Relaxed structures: AgIn with Au on 2 of 10 Ag sites and Bi on 3 of 10 In sites

The cell and atoms relaxed within their starting symmetry. The learned potential PET-MAD chose the sites of any additives.

The crystal (Ag8Au2Bi3In7), relaxed in r2SCAN:
20
Lattice="8.9231 -1.1195 0.3052 -4.6303 7.8694 -0.2316 -1.2772 -0.6609 7.0428" pbc="T T T"
Ag -0.03 5.94 -0.03
Bi 3.405 3.774 0.232
In 2.557 6.702 0.99
Ag 3.233 0.349 1.086
In -2.45 5.452 1.36
Ag 0.805 4.128 1.967
Ag -1.618 2.587 2.205
In 0.844 1.015 2.264
Ag 5.064 -0.938 3
Bi 4.531 2.137 3.042
Au -3.833 6.353 3.621
In -1.32 5.053 4.198
In 2.455 4.481 4.296
Au 0.328 2.787 4.488
Ag 7.535 -0.629 4.584
In 1.626 0.536 5.464
Ag -3.808 4.182 5.624
Bi 4.686 -0.084 5.794
Ag -5.063 6.725 6.436
In -1.538 2.35 6.562
